Relaxed point defects in NaSr4Ir12B12 (F222)

Each is one defect in a periodic cell, named by the atoms that it adds and removes. Nearby atoms may have rearranged, and its site needn't be the most stable one. Unless it was free, the lattice is the bulk crystal's, which may come from another functional.

One Sr vacancy (B24Ir24Na2Sr7), relaxed in r2SCAN:
57
Lattice="0 -9.2512 0 9.1552 4.6256 0 0 0 10.5398" pbc="T T T"
Sr 3.107 -4.637 0.042
B 0.026 -2.992 0.045
B 6.142 -3.003 0.044
B 9.109 -1.716 0.033
B 3.055 -1.62 0.034
B 6.072 3.051 0.024
Na 9.11 -4.599 0.092
Sr 6.074 -0.02 0.056
Ir 1.498 -6.964 1.24
Ir 7.625 2.313 1.244
Ir 4.6 -2.302 1.27
Ir 6.126 -4.606 1.414
Ir 3.062 0.014 1.416
Ir 9.119 -0.045 1.403
B 1.521 -5.329 2.617
B 7.637 -5.307 2.631
B 4.581 -3.989 2.622
Sr 1.489 -2.313 2.635
B 4.581 -0.637 2.648
B 7.637 0.682 2.639
B 1.521 0.703 2.653
Ir 3.062 -4.64 3.854
Ir 9.119 -4.581 3.867
Ir 6.126 -0.02 3.856
Ir 1.498 -6.912 4.03
Ir 4.6 -2.324 4
Ir 7.625 2.312 4.026
Sr 6.074 -4.605 5.213
B 3.055 -3.006 5.236
B 9.109 -2.909 5.237
B 0.026 -1.633 5.225
B 6.142 -1.623 5.226
Sr 3.107 0.012 5.228
Na 9.11 -0.027 5.178
B 6.072 1.575 5.246
B 3.033 -6.241 5.28
Ir 4.574 -6.935 6.527
Ir 1.528 -2.313 6.495
Ir 7.623 -2.304 6.515
Ir -0.001 -9.242 6.633
Ir 3.06 -4.608 6.665
Ir 6.093 -0.017 6.674
Sr 1.493 -6.938 7.905
B 4.578 -5.262 7.9
B 1.521 -3.923 7.911
B 7.633 -3.934 7.894
B 1.521 -0.702 7.899
B 7.633 -0.692 7.915
B 4.578 0.637 7.91
Sr 7.668 2.313 7.905
Ir 6.093 -4.609 9.136
Ir 3.06 -0.017 9.145
Ir -0.001 -4.635 9.177
Ir 1.528 -2.312 9.315
Ir 7.623 -2.321 9.295
Ir 4.574 2.31 9.282
B 3.033 -7.636 10.53
